Relaxed structures: P4/nmm WO3(001) on Pm-3m SrTiO3(100)

1 cell of WO3(001) on 2 of SrTiO3(100), with [010] along [011]; the film is strained by +4.1% and +4.1% in the plane and −3.9% along its normal. The learned potential PET-MAD placed the film on the substrate, for up to three pairs of terminations. DFT then relaxed up to 6 Å on each side of the interface, with the rest of the substrate held and the rest of the film rigid, and the same atoms of each slab alone.

The interface (66 O, 10 Sr, 10 Ti and 12 W atoms), relaxed in r2SCAN+rVV10:
98
Lattice="3.902 3.902 0 -3.902 3.902 0 0 0 56" pbc="T T F"
O 0.046 1.98 7.493
O -1.913 3.937 7.487
O 1.989 3.937 7.487
O 0.046 5.881 7.493
Ti 1.89 1.905 7.581
Ti 1.89 5.806 7.581
Sr -0.035 3.886 9.321
Sr 3.867 3.886 9.321
O -1.932 1.957 9.421
O -1.932 5.859 9.421
Ti 1.908 1.948 11.389
O 0.022 1.952 11.372
O -1.923 3.902 11.372
O 1.979 3.902 11.372
Ti 1.908 5.85 11.389
O 0.022 5.854 11.372
Sr 0 0 13.311
O -1.951 1.951 13.311
O 1.951 1.951 13.311
Sr 0 3.902 13.311
Ti -1.951 1.951 15.262
O 0 1.951 15.262
Ti 1.951 1.951 15.262
O -1.951 3.902 15.262
O 1.951 3.902 15.262
O 0 5.853 15.262
Sr 0 0 17.213
O -1.951 1.951 17.213
O 1.951 1.951 17.213
Sr 0 3.902 17.213
Ti -1.951 1.951 19.164
O 0 1.951 19.164
Ti 1.951 1.951 19.164
O -1.951 3.902 19.164
O 1.951 3.902 19.164
O 0 5.853 19.164
O 1.931 2.043 21.119
Sr 0.006 3.89 21.134
O 1.957 5.8 21.103
Sr 0.005 7.788 21.136
O -1.886 3.944 22.941
Ti -1.95 5.807 22.935
O -0.059 5.894 23.149
O 0.055 1.856 23.208
Ti 1.947 5.806 23.209
O 1.883 3.846 23.274
O -1.983 2.251 24.904
Sr 0.034 7.707 25.125
Sr -0.042 3.778 25.188
O -1.925 5.188 26.003
O 1.986 4.147 26.385
O -1.609 2.804 27.619
O 0.101 0.55 27.838
O 0.021 5.16 27.847
W -2.109 5.013 27.871
W 1.817 5.004 27.961
O 1.511 2.763 28.314
O -1.722 4.538 29.731
O 2.141 4.794 29.764
W -1.959 4.865 31.51
O 0.175 0.789 31.604
O 2.125 2.735 31.604
O -1.779 2.731 31.657
O 0.175 4.681 31.653
W 1.939 4.873 31.733
O 2.155 4.633 33.525
O -1.723 4.657 33.508
W -1.959 4.865 35.279
O 0.175 0.789 35.372
O -1.779 2.731 35.425
O 2.125 2.735 35.372
O 0.175 4.681 35.421
W 1.948 4.867 35.529
O 2.155 4.633 37.294
O -1.723 4.657 37.277
W -1.959 4.865 39.047
O 0.175 0.789 39.14
O 2.125 2.735 39.141
O -1.779 2.731 39.194
O 0.175 4.681 39.189
W 1.948 4.867 39.297
O -1.723 4.657 41.045
O 2.155 4.633 41.062
W -1.959 4.865 42.815
O 0.175 0.789 42.908
O 2.125 2.735 42.909
O -1.779 2.731 42.962
O 0.175 4.681 42.958
W 1.948 4.867 43.065
O 2.273 4.553 44.842
O -1.77 4.676 44.78
W 2.043 4.766 46.61
O -1.769 2.635 46.726
O 0.272 4.68 46.714
W -1.923 4.828 46.826
O 0.128 0.781 46.903
O 2.115 2.777 46.886
O -1.602 4.528 48.477

The strained slab of P4/nmm WO3(001) alone (36 O and 12 W atoms), relaxed in r2SCAN+rVV10:
48
Lattice="3.902 3.902 0 -3.902 3.902 0 0 0 35.84" pbc="T T F"
O 2.296 4.507 6.724
O -1.75 2.752 8.331
O 0.151 4.651 8.331
W 2.001 4.803 8.377
O 0.293 0.739 8.491
O 2.165 2.61 8.492
W -1.837 4.739 8.614
O -1.66 4.561 10.384
O 2.14 4.665 10.422
W -1.957 4.859 12.188
O 0.176 0.783 12.282
O -1.777 2.726 12.335
O 2.126 2.729 12.282
O 0.176 4.676 12.331
W 1.942 4.859 12.343
O 2.157 4.627 14.203
O -1.722 4.651 14.186
O 0.176 0.783 16.05
W -1.957 4.859 15.957
O -1.777 2.726 16.103
O 2.126 2.729 16.05
O 0.176 4.676 16.099
W 1.949 4.862 16.206
O 2.157 4.627 17.972
O -1.722 4.651 17.955
W -1.957 4.859 19.725
O 0.176 0.783 19.818
O 2.126 2.729 19.819
O -1.777 2.726 19.872
O 0.176 4.676 19.867
W 1.949 4.862 19.975
O 2.157 4.627 21.74
O -1.722 4.651 21.723
W -1.957 4.859 23.493
O 0.176 0.783 23.586
O -1.777 2.726 23.64
O 2.126 2.729 23.587
O 0.176 4.676 23.636
W 1.949 4.862 23.743
O 2.275 4.548 25.52
O -1.768 4.671 25.458
W 2.044 4.761 27.288
O -1.768 2.629 27.404
O 0.273 4.675 27.392
W -1.922 4.822 27.504
O 0.13 0.776 27.58
O 2.116 2.771 27.564
O -1.601 4.522 29.155

The interface (66 O, 10 Sr, 10 Ti and 12 W atoms), relaxed in r2SCAN+rVV10:
98
Lattice="3.902 3.902 0 -3.902 3.902 0 0 0 56" pbc="T T F"
O 1.948 1.948 7.064
O 1.948 5.85 7.064
Sr -3.898 3.904 7.273
Sr 0.004 3.904 7.273
O -0.001 1.949 9.011
Ti -1.95 1.952 8.965
Ti 1.952 1.952 8.965
O -1.952 3.9 9.009
O 1.95 3.9 9.009
O -0.001 5.851 9.011
O 1.95 1.949 10.976
Sr -3.9 3.903 11.018
Sr 0.002 3.903 11.018
O 1.95 5.851 10.976
Ti -1.951 1.951 12.911
O 0 1.951 12.911
Ti 1.951 1.951 12.911
O -1.951 3.902 12.911
O 1.951 3.902 12.911
O 0 5.853 12.911
Sr 0 0 14.862
O -1.951 1.951 14.862
O 1.951 1.951 14.862
Sr 0 3.902 14.862
Ti -1.951 1.951 16.813
O 0 1.951 16.813
Ti 1.951 1.951 16.813
O -1.951 3.902 16.813
O 1.951 3.902 16.813
O 0 5.853 16.813
Sr 0 0 18.764
O -1.951 1.951 18.764
O 1.951 1.951 18.764
Sr 0 3.902 18.764
O -0.006 1.871 20.648
Ti -1.901 1.91 20.726
O -1.874 3.917 20.749
O 1.85 3.912 20.673
Ti -1.922 5.83 20.678
O -0.013 5.951 20.768
O 1.819 2.039 22.645
O -1.837 1.895 22.685
Sr -3.851 3.869 22.724
Sr 0.035 3.884 22.748
O -0.042 5.862 24.424
O -1.968 3.954 24.473
Ti -1.878 5.793 24.457
Ti -1.849 1.872 24.613
O 1.953 3.924 24.687
O -0.002 2 24.779
O 1.504 6.179 26.548
O -0.752 6.373 28.045
O -2.677 4.465 28.087
W 1.073 6.536 28.194
O -0.631 2.471 28.334
W 1.129 2.574 28.348
O 1.239 4.339 28.288
O 1.385 2.365 30.125
O 1.221 6.391 30.144
W 1.067 2.658 31.921
O -0.702 2.485 32.014
O 1.248 4.43 32.015
O -2.655 4.427 32.068
O -0.702 6.377 32.063
W 1.062 6.56 32.099
O 1.302 2.45 33.919
O 1.278 6.328 33.936
W 1.067 2.658 35.689
O -0.702 2.485 35.783
O -2.655 4.427 35.836
O 1.248 4.43 35.783
O -0.702 6.377 35.832
W 1.071 6.563 35.939
O 1.302 2.45 37.688
O 1.278 6.328 37.704
W 1.067 2.658 39.458
O -0.702 2.485 39.551
O -2.655 4.427 39.604
O 1.248 4.43 39.551
O -0.702 6.377 39.6
W 1.071 6.563 39.708
O 1.302 2.45 41.456
O 1.278 6.328 41.473
W 1.067 2.658 43.226
O -0.702 2.485 43.319
O 1.248 4.43 43.32
O -2.655 4.427 43.373
O -0.702 6.377 43.368
W 1.071 6.563 43.476
O 1.256 2.47 45.191
O 1.397 6.249 45.253
W 1.166 6.462 47.021
O -2.646 4.33 47.137
O -0.605 6.376 47.124
W 1.102 2.622 47.237
O -0.749 2.477 47.313
O 1.238 4.472 47.297
O 1.423 2.321 48.888
